Relaxed structures from a DFT study of Ru on Cu's site at the 1/2⟨110⟩ 60° dislocation in Cu (Fm-3m)

They can include metastable forms and reference structures, such as a clean host or a free molecule. Learned potentials proposed many of the starting structures, and made any amorphous part.

The defect in the dipole's cell (Cu629Ru), relaxed in PBEsol with the first 423 atoms held:
630
Lattice="38.3183 0 -0.6299 1.134 24.7042 0.6525 0 0 7.559" pbc="T T T"
Cu 37.302 9.267 -0.253
Cu 19.851 2.97 -0.183
Cu 34.447 11.239 -0.177
Cu 31.819 0.883 -0.057
Cu 24.316 2.868 -0.147
Cu 28.772 2.868 -0.083
Cu 25.798 4.902 -0.086
Cu 21.376 4.965 -0.121
Cu 16.905 5.121 -0.135
Cu 22.924 6.986 -0.073
Cu 27.272 6.958 -0.053
Cu 31.613 7.018 -0.056
Cu 18.603 7.118 -0.092
Cu 35.933 7.139 -0.117
Cu 33.022 9.123 -0.106
Cu 36.321 1.027 0.007
Cu 33.232 2.956 -0.027
Cu 37.722 3.107 0.033
Cu 30.205 4.933 -0.049
Cu 34.618 5.036 -0.019
Cu 1.882 7.311 0.271
Cu 34.638 21.572 0.59
Cu 36.044 23.65 0.636
Cu 2.519 1.179 0.718
Cu 0.779 5.183 0.729
Cu 37.773 19.651 0.664
Cu 39.147 21.733 0.676
Cu 3.948 3.23 0.837
Cu 36.519 17.538 0.844
Cu 7.054 1.239 0.867
Cu 38.01 13.446 0.908
Cu 16.083 1.089 0.986
Cu 11.574 1.232 0.953
Cu 8.514 3.272 1.002
Cu 5.376 5.264 1.049
Cu 36.582 11.314 0.997
Cu 35.155 15.408 1.004
Cu 22.087 2.905 1.091
Cu 26.544 2.857 1.143
Cu 17.604 3.058 1.067
Cu 13.071 3.241 1.051
Cu 19.151 5.034 1.129
Cu 14.624 5.216 1.125
Cu 9.965 5.306 1.124
Cu 38.073 7.225 1.056
Cu 35.164 9.186 1.094
Cu 33.741 13.292 1.095
Cu 29.57 0.842 1.157
Cu 34.068 0.947 1.237
Cu 31.001 2.902 1.207
Cu 23.59 4.921 1.154
Cu 28.002 4.907 1.194
Cu 32.408 4.977 1.225
Cu 20.756 7.04 1.176
Cu 25.098 6.959 1.198
Cu 29.444 6.98 1.209
Cu 33.777 7.071 1.185
Cu 16.478 7.215 1.163
Cu 8.213 7.37 1.197
Cu 12.332 7.409 1.169
Cu 30.876 9.075 1.191
Cu 13.807 9.441 1.219
Cu 9.595 9.493 1.25
Cu 32.311 11.181 1.15
Cu 35.471 3.026 1.258
Cu 36.843 5.107 1.274
Cu 5.38 9.435 1.33
Cu 6.79 11.538 1.327
Cu 15.279 11.455 1.26
Cu 11.032 11.574 1.276
Cu 8.23 13.638 1.325
Cu 12.496 13.624 1.302
Cu 9.696 15.72 1.333
Cu 13.987 15.659 1.337
Cu 6.839 17.767 1.347
Cu 3.883 19.775 1.335
Cu 2.234 23.81 1.326
Cu 4.005 7.338 1.35
Cu 2.533 11.462 1.442
Cu 3.964 13.57 1.393
Cu 1.111 15.571 1.445
Cu 5.401 15.675 1.358
Cu 2.503 17.683 1.365
Cu 11.186 17.778 1.36
Cu 8.288 19.837 1.367
Cu 12.703 19.811 1.406
Cu 5.296 21.849 1.355
Cu 9.753 21.882 1.421
Cu 6.732 23.905 1.412
Cu 1.119 9.351 1.524
Cu 14.21 21.822 1.469
Cu 15.713 23.815 1.548
Cu 11.227 23.913 1.505
Cu 0.26 1.11 1.93
Cu 35.528 19.575 1.856
Cu 36.899 21.653 1.904
Cu 33.785 23.576 1.852
Cu 38.3 23.733 1.927
Cu 1.669 3.186 1.986
Cu 38.663 17.619 2.031
Cu 4.785 1.219 2.052
Cu 9.318 1.248 2.18
Cu 13.827 1.177 2.232
Cu 6.231 3.251 2.2
Cu 3.078 5.236 2.17
Cu 38.716 11.397 2.162
Cu 37.29 15.494 2.156
Cu 34.39 17.446 2.242
Cu 19.851 2.97 2.336
Cu 15.343 3.156 2.32
Cu 10.794 3.279 2.294
Cu 37.302 9.267 2.267
Cu 34.447 11.239 2.343
Cu 35.876 13.363 2.262
Cu 24.316 2.868 2.373
Cu 28.772 2.868 2.437
Cu 25.798 4.902 2.434
Cu 21.376 4.965 2.399
Cu 16.905 5.121 2.384
Cu 7.662 5.286 2.365
Cu 12.299 5.29 2.387
Cu 22.924 6.986 2.447
Cu 18.603 7.118 2.427
Cu 35.933 7.139 2.403
Cu 14.389 7.326 2.424
Cu 10.282 7.41 2.438
Cu 33.022 9.123 2.414
Cu 31.819 0.883 2.463
Cu 36.321 1.027 2.526
Cu 33.232 2.956 2.492
Cu 30.205 4.933 2.47
Cu 34.618 5.036 2.501
Cu 27.272 6.958 2.466
Cu 31.613 7.018 2.463
Cu 6.117 7.343 2.503
Cu 15.915 9.339 2.473
Cu 7.49 9.461 2.54
Cu 11.7 9.499 2.49
Cu 13.156 11.537 2.525
Cu 37.722 3.107 2.552
Cu 4.665 11.505 2.634
Cu 8.911 11.566 2.556
Cu 6.098 13.609 2.611
Cu 10.362 13.648 2.569
Cu 7.548 15.706 2.6
Cu 11.843 15.705 2.593
Cu 4.669 17.732 2.61
Cu 13.359 17.744 2.632
Cu 9.011 17.784 2.611
Cu 1.675 19.72 2.579
Cu 6.086 19.815 2.609
Cu 10.493 19.836 2.647
Cu 3.066 21.799 2.589
Cu 7.524 21.876 2.647
Cu 4.482 23.87 2.623
Cu 3.256 9.406 2.669
Cu 1.828 13.517 2.715
Cu 3.254 15.63 2.651
Cu 11.98 21.866 2.709
Cu 8.982 23.918 2.724
Cu 1.882 7.311 2.79
Cu 13.468 23.881 2.791
Cu 34.638 21.572 3.11
Cu 2.519 1.179 3.238
Cu 0.779 5.183 3.249
Cu 37.773 19.651 3.183
Cu 39.147 21.733 3.195
Cu 36.044 23.65 3.156
Cu 7.054 1.239 3.387
Cu 3.948 3.23 3.357
Cu 38.01 13.446 3.427
Cu 36.519 17.538 3.364
Cu 16.083 1.089 3.505
Cu 11.574 1.232 3.472
Cu 8.514 3.272 3.521
Cu 36.582 11.314 3.517
Cu 35.155 15.408 3.524
Cu 22.087 2.905 3.61
Cu 17.604 3.058 3.587
Cu 13.071 3.241 3.571
Cu 19.151 5.034 3.649
Cu 14.624 5.216 3.644
Cu 5.376 5.264 3.569
Cu 9.965 5.306 3.644
Cu 38.073 7.225 3.576
Cu 35.164 9.186 3.614
Cu 33.741 13.292 3.615
Cu 29.57 0.842 3.676
Cu 26.544 2.857 3.662
Cu 31.001 2.902 3.727
Cu 23.59 4.921 3.674
Cu 28.002 4.907 3.713
Cu 32.408 4.977 3.744
Cu 20.756 7.04 3.696
Cu 25.098 6.959 3.718
Cu 29.444 6.98 3.729
Cu 33.777 7.071 3.705
Cu 16.478 7.215 3.683
Cu 8.213 7.37 3.717
Cu 12.332 7.409 3.689
Cu 30.876 9.075 3.711
Cu 13.807 9.441 3.739
Cu 32.311 11.181 3.669
Cu 34.068 0.947 3.757
Cu 35.471 3.026 3.777
Cu 36.843 5.107 3.793
Cu 5.38 9.435 3.849
Cu 9.595 9.493 3.769
Cu 6.79 11.538 3.847
Cu 15.279 11.455 3.779
Cu 11.032 11.574 3.796
Cu 8.23 13.638 3.844
Cu 12.496 13.624 3.822
Cu 2.234 23.81 3.846
Cu 4.005 7.338 3.87
Cu 3.964 13.57 3.913
Cu 5.401 15.675 3.878
Cu 9.696 15.72 3.853
Cu 13.987 15.659 3.857
Cu 2.503 17.683 3.885
Cu 6.839 17.767 3.866
Cu 11.186 17.778 3.88
Cu 3.883 19.775 3.854
Cu 8.288 19.837 3.887
Cu 12.703 19.811 3.925
Cu 5.296 21.849 3.875
Cu 9.753 21.882 3.941
Cu 6.732 23.905 3.932
Cu 1.119 9.351 4.043
Cu 2.533 11.462 3.961
Cu 1.111 15.571 3.965
Cu 14.21 21.822 3.989
Cu 11.227 23.913 4.024
Cu 15.713 23.815 4.068
Cu 0.26 1.11 4.449
Cu 35.528 19.575 4.376
Cu 36.899 21.653 4.424
Cu 33.785 23.576 4.372
Cu 38.3 23.733 4.447
Cu 1.669 3.186 4.505
Cu 38.663 17.619 4.55
Cu 4.785 1.219 4.571
Cu 9.318 1.248 4.7
Cu 6.231 3.251 4.719
Cu 3.078 5.236 4.69
Cu 38.716 11.397 4.681
Cu 37.29 15.494 4.676
Cu 13.827 1.177 4.751
Cu 15.343 3.156 4.84
Cu 10.794 3.279 4.814
Cu 37.302 9.267 4.786
Cu 35.876 13.363 4.781
Cu 34.39 17.446 4.762
Cu 24.316 2.868 4.892
Cu 19.851 2.97 4.856
Cu 21.376 4.965 4.919
Cu 16.905 5.121 4.904
Cu 7.662 5.286 4.885
Cu 12.299 5.29 4.907
Cu 18.603 7.118 4.947
Cu 35.933 7.139 4.922
Cu 14.389 7.326 4.943
Cu 33.022 9.123 4.934
Cu 34.447 11.239 4.862
Cu 31.819 0.883 4.982
Cu 36.321 1.027 5.046
Cu 28.772 2.868 4.956
Cu 33.232 2.956 5.012
Cu 25.798 4.902 4.953
Cu 30.205 4.933 4.99
Cu 34.618 5.036 5.02
Cu 22.924 6.986 4.966
Cu 27.272 6.958 4.986
Cu 31.613 7.018 4.983
Cu 6.117 7.343 5.022
Cu 10.282 7.41 4.958
Cu 15.915 9.339 4.992
Cu 11.7 9.499 5.01
Cu 13.156 11.537 5.045
Cu 37.722 3.107 5.072
Cu 7.49 9.461 5.06
Cu 8.911 11.566 5.076
Cu 6.098 13.609 5.131
Cu 10.362 13.648 5.089
Cu 7.548 15.706 5.12
Cu 11.843 15.705 5.113
Cu 4.669 17.732 5.129
Cu 9.011 17.784 5.13
Cu 1.675 19.72 5.099
Cu 6.086 19.815 5.129
Cu 3.066 21.799 5.109
Cu 4.482 23.87 5.142
Cu 3.256 9.406 5.188
Cu 4.665 11.505 5.153
Cu 1.828 13.517 5.234
Cu 3.254 15.63 5.17
Cu 13.359 17.744 5.151
Cu 10.493 19.836 5.167
Cu 7.524 21.876 5.167
Cu 11.98 21.866 5.229
Cu 8.982 23.918 5.244
Cu 1.882 7.311 5.31
Cu 13.468 23.881 5.311
Cu 34.638 21.571 5.63
Cu 37.773 19.651 5.703
Cu 39.147 21.733 5.715
Cu 36.044 23.65 5.675
Cu 2.519 1.179 5.758
Cu 0.779 5.183 5.768
Cu 7.054 1.239 5.907
Cu 3.948 3.23 5.877
Cu 38.01 13.446 5.947
Cu 36.519 17.538 5.883
Cu 16.083 1.089 6.025
Cu 11.574 1.232 5.992
Cu 8.514 3.272 6.041
Cu 36.582 11.314 6.036
Cu 35.155 15.408 6.043
Cu 22.087 2.905 6.13
Cu 17.604 3.058 6.107
Cu 13.071 3.241 6.09
Cu 5.376 5.264 6.088
Cu 38.073 7.225 6.096
Cu 35.164 9.186 6.133
Cu 33.741 13.292 6.134
Cu 29.57 0.842 6.196
Cu 26.544 2.857 6.182
Cu 31.001 2.902 6.247
Cu 23.59 4.921 6.194
Cu 28.002 4.907 6.233
Cu 19.151 5.034 6.168
Cu 14.624 5.216 6.164
Cu 9.965 5.306 6.164
Cu 20.756 7.04 6.215
Cu 25.098 6.959 6.237
Cu 29.444 6.98 6.249
Cu 33.777 7.071 6.224
Cu 16.478 7.215 6.202
Cu 8.213 7.37 6.236
Cu 12.332 7.409 6.209
Cu 30.876 9.075 6.231
Cu 32.311 11.181 6.189
Cu 34.068 0.947 6.277
Cu 35.471 3.026 6.297
Cu 32.408 4.977 6.264
Cu 36.843 5.107 6.313
Cu 13.807 9.441 6.258
Cu 9.595 9.493 6.289
Cu 15.279 11.455 6.299
Cu 11.032 11.574 6.316
Cu 12.496 13.624 6.342
Cu 4.005 7.338 6.389
Cu 5.38 9.435 6.369
Cu 6.79 11.538 6.367
Cu 3.964 13.57 6.433
Cu 8.23 13.638 6.364
Cu 5.401 15.675 6.397
Cu 9.696 15.72 6.373
Cu 13.987 15.659 6.377
Cu 2.503 17.683 6.404
Cu 6.839 17.767 6.386
Cu 11.186 17.778 6.4
Cu 3.883 19.775 6.374
Cu 8.288 19.837 6.406
Cu 12.703 19.811 6.445
Cu 5.296 21.849 6.395
Cu 2.234 23.81 6.365
Cu 2.533 11.462 6.481
Cu 1.111 15.571 6.484
Cu 14.21 21.822 6.509
Cu 9.753 21.882 6.461
Cu 6.732 23.905 6.452
Cu 11.227 23.913 6.544
Cu 1.119 9.351 6.563
Cu 15.713 23.815 6.588
Cu 35.528 19.575 6.895
Cu 36.899 21.653 6.944
Cu 33.785 23.576 6.892
Cu 0.26 1.11 6.969
Cu 1.669 3.186 7.025
Cu 38.3 23.733 6.966
Cu 4.785 1.219 7.091
Cu 38.663 17.619 7.07
Cu 9.318 1.248 7.22
Cu 6.231 3.251 7.239
Cu 3.078 5.236 7.209
Cu 38.716 11.397 7.201
Cu 37.29 15.494 7.196
Cu 13.827 1.177 7.271
Cu 10.794 3.279 7.334
Cu 35.876 13.363 7.301
Cu 34.39 17.446 7.281
Cu 15.343 3.156 7.359
Cu 7.662 5.286 7.405
Cu 12.299 5.29 7.426
Cu 6.117 7.343 7.542
Cu 14.389 7.326 7.463
Cu 10.282 7.41 7.478
Cu 15.915 9.339 7.512
Cu 11.7 9.499 7.53
Cu 7.49 9.461 7.58
Cu 13.156 11.537 7.565
Cu 8.911 11.566 7.595
Cu 10.362 13.648 7.61
Cu 7.548 15.706 7.64
Cu 11.843 15.705 7.633
Cu 4.669 17.732 7.649
Cu 1.675 19.72 7.619
Cu 6.086 19.815 7.648
Cu 3.066 21.799 7.628
Cu 3.256 9.406 7.708
Cu 4.665 11.505 7.673
Cu 6.098 13.609 7.651
Cu 3.254 15.63 7.69
Cu 13.359 17.744 7.671
Cu 9.011 17.784 7.651
Cu 10.493 19.836 7.686
Cu 7.524 21.876 7.688
Cu 11.98 21.866 7.75
Cu 4.482 23.87 7.662
Cu 1.828 13.517 7.754
Cu 8.982 23.918 7.763
Cu 13.468 23.881 7.83
Cu 18.337 0.992 -0.263
Cu 27.322 0.824 -0.156
Cu 22.831 0.853 -0.23
Cu 30.177 11.138 -0.063
Cu 31.609 13.243 -0.091
Cu 24.433 9.028 -0.035
Cu 28.73 9.038 -0.047
Cu 20.152 9.136 -0.046
Cu 25.911 11.088 -0.015
Cu 21.646 11.159 -0.004
Cu 23.116 13.186 0.031
Cu 27.361 13.175 -0.006
Cu 28.781 15.283 0.006
Cu 30.159 17.399 0.033
Cu 24.576 15.219 0.072
Cu 26.026 17.315 0.141
Cu 21.82 17.383 0.151
Cu 24.016 19.498 0.19
Cu 28.644 19.456 0.196
Cu 25.523 21.475 0.27
Cu 22.473 23.554 0.324
Cu 33.238 19.516 0.432
Cu 30.077 21.492 0.376
Cu 26.992 23.497 0.387
Cu 31.522 23.529 0.524
Cu 20.585 0.912 1.006
Cu 25.076 0.826 1.06
Cu 26.582 9.019 1.222
Cu 22.289 9.067 1.22
Cu 18.028 9.231 1.211
Cu 28.044 11.105 1.226
Cu 29.484 13.206 1.22
Cu 30.895 15.309 1.211
Cu 32.271 17.403 1.165
Cu 23.777 11.107 1.255
Cu 19.521 11.248 1.255
Cu 25.242 13.156 1.281
Cu 20.996 13.266 1.294
Cu 16.752 13.468 1.299
Cu 26.682 15.238 1.307
Cu 22.465 15.289 1.335
Cu 18.238 15.481 1.344
Cu 23.927 17.349 1.395
Cu 28.081 17.371 1.36
Cu 19.763 17.496 1.403
Cu 15.517 17.684 1.38
Cu 26.35 19.438 1.431
Cu 21.692 19.509 1.431
Cu 17.151 19.687 1.428
Cu 30.935 19.483 1.527
Cu 23.232 21.509 1.51
Cu 18.7 21.659 1.488
Cu 27.795 21.471 1.564
Cu 24.732 23.51 1.61
Cu 20.218 23.629 1.571
Cu 32.362 21.517 1.748
Cu 29.253 23.505 1.705
Cu 22.832 0.853 2.29
Cu 18.337 0.992 2.256
Cu 27.321 0.824 2.364
Cu 31.61 13.243 2.429
Cu 33.02 15.344 2.383
Cu 24.434 9.027 2.483
Cu 28.729 9.04 2.473
Cu 20.152 9.137 2.474
Cu 25.913 11.084 2.506
Cu 30.177 11.137 2.456
Cu 21.647 11.163 2.515
Cu 17.398 11.349 2.516
Cu 23.118 13.2 2.549
Cu 27.364 13.171 2.516
Cu 28.786 15.278 2.526
Cu 18.873 13.361 2.557
Cu 14.627 13.561 2.56
Cu 24.571 15.248 2.583
Cu 20.353 15.373 2.6
Cu 16.118 15.582 2.601
Cu 25.991 17.333 2.633
Cu 21.86 17.391 2.649
Cu 30.175 17.398 2.554
Cu 17.649 17.599 2.65
Cu 24.025 19.466 2.685
Cu 28.65 19.459 2.716
Cu 19.405 19.598 2.69
Cu 14.919 19.761 2.679
Cu 16.448 21.751 2.742
Cu 25.516 21.466 2.788
Cu 20.964 21.565 2.755
Cu 22.469 23.566 2.841
Cu 17.963 23.726 2.82
Cu 30.079 21.494 2.895
Cu 26.989 23.495 2.907
Cu 33.239 19.516 2.952
Cu 31.522 23.529 3.043
Cu 20.586 0.91 3.53
Cu 25.076 0.825 3.58
Cu 26.583 9.018 3.743
Cu 22.288 9.068 3.739
Cu 18.029 9.231 3.731
Cu 28.044 11.106 3.748
Cu 29.484 13.206 3.741
Cu 30.894 15.31 3.732
Cu 32.273 17.404 3.691
Cu 23.778 11.108 3.771
Cu 19.521 11.247 3.775
Cu 25.241 13.164 3.795
Cu 20.995 13.265 3.814
Cu 16.751 13.467 3.819
Cu 26.681 15.242 3.818
Cu 22.463 15.287 3.854
Cu 18.237 15.48 3.861
Cu 23.925 17.347 3.894
Cu 28.078 17.371 3.858
Cu 19.763 17.493 3.902
Cu 15.517 17.685 3.905
Cu 26.353 19.439 3.95
Cu 21.696 19.508 3.945
Cu 17.15 19.687 3.947
Cu 30.935 19.482 4.047
Cu 23.229 21.519 4.013
Cu 18.7 21.658 4.009
Cu 27.798 21.472 4.084
Cu 24.732 23.51 4.129
Cu 20.218 23.628 4.091
Cu 29.254 23.505 4.225
Cu 32.361 21.517 4.267
Cu 22.831 0.852 4.808
Cu 18.337 0.993 4.775
Cu 27.323 0.824 4.884
Cu 31.609 13.243 4.948
Cu 33.02 15.344 4.902
Cu 24.433 9.029 5.002
Cu 28.73 9.038 4.992
Cu 20.152 9.136 4.993
Cu 25.911 11.09 5.023
Cu 30.177 11.137 4.976
Cu 21.646 11.16 5.034
Cu 17.398 11.348 5.036
Cu 27.361 13.176 5.036
Cu 28.781 15.284 5.048
Cu 23.116 13.188 5.067
Cu 18.871 13.358 5.077
Cu 14.626 13.561 5.08
Cu 24.573 15.23 5.097
Cu 20.344 15.364 5.118
Cu 16.118 15.582 5.121
Cu 26.023 17.319 5.123
Cu 21.82 17.38 5.15
Cu 30.158 17.4 5.076
Cu 17.663 17.6 5.169
Cu 24.019 19.507 5.176
Cu 28.643 19.457 5.237
Cu 19.409 19.594 5.21
Cu 14.92 19.762 5.199
Cu 25.526 21.476 5.305
Cu 20.965 21.559 5.279
Cu 16.45 21.75 5.261
Cu 17.964 23.724 5.34
Cu 30.076 21.492 5.415
Cu 26.994 23.497 5.427
Cu 22.472 23.555 5.364
Cu 33.239 19.515 5.472
Cu 31.522 23.528 5.563
Cu 20.586 0.908 6.048
Cu 25.076 0.826 6.1
Cu 32.268 17.403 6.207
Cu 26.582 9.021 6.261
Cu 22.288 9.067 6.258
Cu 18.027 9.228 6.251
Cu 23.777 11.104 6.292
Cu 28.045 11.104 6.266
Cu 19.518 11.242 6.295
Cu 25.241 13.158 6.316
Cu 29.483 13.207 6.26
Cu 20.992 13.258 6.333
Cu 16.752 13.468 6.339
Cu 26.674 15.247 6.341
Cu 30.894 15.309 6.251
Cu 22.454 15.273 6.374
Cu 18.236 15.481 6.382
Ru 23.929 17.364 6.424
Cu 28.064 17.375 6.39
Cu 19.769 17.494 6.431
Cu 15.521 17.684 6.422
Cu 26.313 19.414 6.47
Cu 21.727 19.49 6.465
Cu 17.151 19.686 6.467
Cu 23.238 21.506 6.541
Cu 18.701 21.656 6.528
Cu 30.933 19.482 6.567
Cu 27.785 21.459 6.603
Cu 24.733 23.511 6.649
Cu 20.217 23.63 6.61
Cu 29.251 23.5 6.744
Cu 32.36 21.517 6.787
Cu 33.02 15.344 7.421
Cu 17.398 11.349 7.556
Cu 18.872 13.36 7.597
Cu 14.627 13.561 7.599
Cu 20.345 15.367 7.641
Cu 16.118 15.582 7.641
Cu 17.663 17.599 7.689
Cu 19.409 19.594 7.728
Cu 14.92 19.762 7.719
Cu 20.965 21.561 7.79
Cu 16.45 21.75 7.781
Cu 17.964 23.724 7.859
